Relaxed structures: Im-3m Nb(110) on Pnma SrRuO3(100)

6 cells of Nb(110) on 1 of SrRuO3(100), with [1-1-1] along [001]; the film is strained by −2.4% and −2.7% in the plane and +4.3% along its normal. The learned potential PET-MAD placed the film on the substrate, for up to three pairs of terminations. DFT then relaxed up to 6 Å on each side of the interface, with the rest of the substrate held and the rest of the film rigid, and the same atoms of each slab alone.

The interface (Nb30O30Ru10Sr10), relaxed in r2SCAN+rVV10:
80
Lattice="5.5681 0 0 0 7.8481 0 0 0 38.4" pbc="T T F"
O 1.23 4.149 6.949
O 1.23 7.623 6.949
Sr 5.55 1.962 8.046
O 3.092 5.886 8.15
Ru 2.784 0 8.17
O 2.476 1.962 8.19
Ru 2.784 3.924 8.17
Sr 0.018 5.886 8.294
O 4.338 0.225 9.391
O 4.338 3.699 9.391
O 1.554 4.149 9.715
O 1.554 7.623 9.715
Sr 2.802 1.962 10.812
Ru 0 0 10.936
Ru 0 3.924 10.936
O 5.261 5.886 10.916
O 0.307 1.962 10.956
Sr 2.766 5.886 11.059
O 4.014 0.225 12.157
O 4.014 3.699 12.157
O 1.23 4.149 12.48
O 1.23 7.623 12.48
Sr 5.55 1.962 13.578
Ru 2.784 0 13.702
O 2.476 1.962 13.722
Ru 2.784 3.924 13.702
O 3.092 5.886 13.681
Sr 0.018 5.886 13.825
O 4.37 0.23 14.907
O 4.361 3.693 14.905
O 1.582 4.145 15.262
O 1.583 7.637 15.263
Sr 2.811 1.953 16.346
O 0.302 1.967 16.415
O 5.266 5.888 16.405
Ru 0.011 -0.001 16.46
Ru 5.567 3.933 16.452
Sr 2.717 5.896 16.636
O 4.043 0.118 17.69
O 3.994 3.812 17.698
O 1.212 4.189 18.074
O 1.287 7.587 18.121
Sr 5.375 1.978 18.794
Sr 5.33 5.911 18.923
O 2.121 1.949 19.467
Ru 2.627 3.868 19.503
Ru 2.735 0.049 19.632
O 3.168 5.882 20.053
O 4.757 0.266 20.518
O 4.426 3.554 20.59
Nb 1.944 1.902 21.52
Nb 0.835 7.161 21.843
Nb 4.645 1.888 21.921
Nb 2.875 4.55 21.873
Nb 3.614 7.082 21.944
Nb 0.134 4.534 21.978
Nb 0.011 0.553 24.233
Nb 2.777 0.609 24.247
Nb 0.973 3.192 24.188
Nb 3.738 3.207 24.29
Nb 1.862 5.838 24.278
Nb 4.661 5.802 24.315
Nb 1.88 1.881 26.687
Nb 4.664 1.881 26.687
Nb 0.024 4.497 26.687
Nb 2.808 4.497 26.687
Nb 0.952 7.113 26.687
Nb 3.736 7.113 26.687
Nb 0.022 0.576 29.113
Nb 2.806 0.576 29.113
Nb 0.95 3.192 29.113
Nb 3.734 3.192 29.113
Nb 1.878 5.808 29.113
Nb 4.662 5.808 29.113
Nb 1.875 1.883 31.419
Nb 4.659 1.883 31.419
Nb 0.019 4.5 31.419
Nb 2.803 4.5 31.419
Nb 0.947 7.115 31.419
Nb 3.731 7.115 31.419

The strained slab of Im-3m Nb(110) alone (Nb30), relaxed in r2SCAN+rVV10:
30
Lattice="5.5681 0 0 0 7.8481 0 0 0 23.04" pbc="T T F"
Nb 1.906 1.888 6.801
Nb 4.692 1.888 6.801
Nb 0.051 4.504 6.801
Nb 2.835 4.504 6.801
Nb 0.98 7.121 6.801
Nb 3.764 7.12 6.802
Nb 0.052 0.578 9.113
Nb 2.836 0.578 9.113
Nb 0.98 3.194 9.113
Nb 3.764 3.194 9.112
Nb 1.908 5.81 9.113
Nb 4.692 5.81 9.113
Nb 1.91 1.885 11.516
Nb 4.694 1.885 11.516
Nb 0.054 4.501 11.516
Nb 2.838 4.501 11.516
Nb 0.982 7.117 11.516
Nb 3.766 7.117 11.516
Nb 0.052 0.58 13.943
Nb 2.836 0.58 13.943
Nb 0.98 3.196 13.943
Nb 3.764 3.196 13.943
Nb 1.908 5.812 13.943
Nb 4.692 5.812 13.943
Nb 1.905 1.888 16.248
Nb 4.69 1.888 16.248
Nb 0.05 4.504 16.248
Nb 2.834 4.504 16.248
Nb 0.977 7.12 16.248
Nb 3.762 7.12 16.248

The interface (Nb30O30Ru10Sr10), relaxed in r2SCAN+rVV10:
80
Lattice="5.5681 0 0 0 7.8481 0 0 0 38.4" pbc="T T F"
O 4.014 0.225 6.729
O 1.23 4.149 7.053
Sr 5.55 1.962 8.15
Ru 2.784 0 8.274
O 2.476 1.962 8.294
Ru 2.784 3.924 8.274
O 3.092 5.886 8.254
Sr 0.018 5.886 8.397
O 4.338 0.225 9.495
O 4.338 3.699 9.495
O 1.554 4.149 9.819
O 1.554 7.623 9.819
Sr 2.802 1.962 10.916
Ru 0 0 11.04
Ru 0 3.924 11.04
O 5.261 5.886 11.019
O 0.307 1.962 11.06
Sr 2.766 5.886 11.163
O 4.014 0.225 12.261
O 4.014 3.699 12.261
O 1.23 4.149 12.584
O 1.23 7.623 12.584
Sr 5.55 1.962 13.682
Ru 2.784 0 13.805
O 2.476 1.962 13.826
Ru 2.784 3.924 13.805
O 3.092 5.886 13.785
Sr 0.018 5.886 13.929
O 4.335 0.22 15.003
O 4.353 3.68 15.023
O 1.569 7.612 15.318
O 1.568 4.108 15.373
Sr 2.785 1.908 16.467
O 5.245 5.851 16.5
O 0.273 1.925 16.553
Ru 5.538 3.89 16.58
Ru 5.554 7.804 16.557
Sr 2.696 5.857 16.728
O 4.064 0.064 17.8
O 3.966 3.772 17.827
O 1.238 7.559 18.057
O 1.177 4.124 18.235
Sr 5.309 1.908 18.947
Sr 5.263 5.886 19.041
Ru 2.562 3.744 19.7
O 2.051 1.776 19.816
Ru 2.324 7.645 19.975
O 3.108 5.784 20.216
O 5.199 0.245 20.836
O 4.402 3.425 20.759
Nb 2.022 1.839 21.832
Nb 4.742 1.795 22.15
Nb 0.19 4.385 22.136
Nb 2.945 4.478 22.063
Nb 3.764 7.033 22.082
Nb 0.976 7.054 22.1
Nb 1.057 3.126 24.43
Nb 0.094 0.49 24.486
Nb 2.87 0.493 24.452
Nb 3.82 3.124 24.49
Nb 1.953 5.732 24.473
Nb 4.747 5.728 24.474
Nb 1.961 1.807 26.893
Nb 4.745 1.807 26.893
Nb 0.105 4.423 26.893
Nb 2.889 4.423 26.893
Nb 1.033 7.039 26.893
Nb 3.817 7.039 26.893
Nb 0.103 0.502 29.32
Nb 2.887 0.502 29.32
Nb 1.031 3.118 29.32
Nb 3.815 3.118 29.32
Nb 1.959 5.734 29.32
Nb 4.743 5.734 29.32
Nb 1.956 1.81 31.626
Nb 4.74 1.81 31.626
Nb 0.1 4.426 31.626
Nb 2.884 4.426 31.626
Nb 1.028 7.042 31.626
Nb 3.812 7.042 31.626

The interface (Nb30O30Ru10Sr10), relaxed in r2SCAN+rVV10:
80
Lattice="5.5681 0 0 0 7.8481 0 0 0 40.32" pbc="T T F"
Sr 0.018 5.886 7.436
O 4.338 0.225 8.534
O 4.338 3.699 8.534
O 1.554 4.149 8.857
O 1.554 7.623 8.857
Sr 2.802 1.962 9.955
Ru 0 0 10.079
O 0.307 1.962 10.099
Ru 0 3.924 10.079
O 5.261 5.886 10.058
Sr 2.766 5.886 10.202
O 4.014 0.225 11.3
O 4.014 3.699 11.3
O 1.23 4.149 11.623
O 1.23 7.623 11.623
Sr 5.55 1.962 12.721
Ru 2.784 0 12.844
Ru 2.784 3.924 12.844
O 3.092 5.886 12.824
O 2.476 1.962 12.864
Sr 0.018 5.886 12.968
O 4.338 0.225 14.065
O 4.338 3.699 14.065
O 1.554 4.149 14.389
O 1.554 7.623 14.389
Sr 2.802 1.962 15.486
Ru 0 0 15.61
O 0.307 1.962 15.63
Ru 0 3.924 15.61
O 5.261 5.886 15.59
Sr 2.766 5.886 15.734
O 4.003 0.143 16.787
O 4.016 3.749 16.829
O 1.211 7.625 17.128
O 1.212 4.146 17.155
O 2.54 1.924 18.24
Sr 0.027 1.959 18.245
O 3.004 5.861 18.338
Ru 2.785 3.917 18.408
Sr 5.507 5.945 18.366
Ru 2.814 7.791 18.408
O 4.312 0.223 19.515
O 4.338 3.642 19.645
O 1.462 3.788 19.897
O 1.526 7.763 19.907
Sr 2.878 1.897 20.697
Ru 0.051 4.443 21.059
O 4.309 5.901 21.376
Ru 0.441 6.992 21.4
O 0.753 1.363 22.192
Nb 0.401 3.132 23.234
Nb 4.092 5.788 23.303
Nb 1.31 5.798 23.412
Nb 4.903 0.49 23.523
Nb 2.12 0.535 23.572
Nb 3.229 3.191 23.709
Nb 4.995 4.442 25.819
Nb 2.199 4.456 25.832
Nb 1.287 1.841 25.866
Nb 4.053 1.824 25.896
Nb 0.33 7.045 25.851
Nb 3.122 7.049 25.878
Nb 2.199 0.522 28.274
Nb 4.983 0.522 28.274
Nb 0.343 3.138 28.274
Nb 3.127 3.138 28.274
Nb 1.271 5.754 28.274
Nb 4.055 5.754 28.274
Nb 1.27 1.833 30.701
Nb 4.053 1.833 30.701
Nb 2.197 4.449 30.701
Nb 4.981 4.449 30.701
Nb 0.341 7.065 30.701
Nb 3.125 7.065 30.701
Nb 2.195 0.525 33.006
Nb 4.979 0.525 33.006
Nb 0.339 3.141 33.006
Nb 3.123 3.141 33.006
Nb 1.267 5.757 33.006
Nb 4.051 5.757 33.006
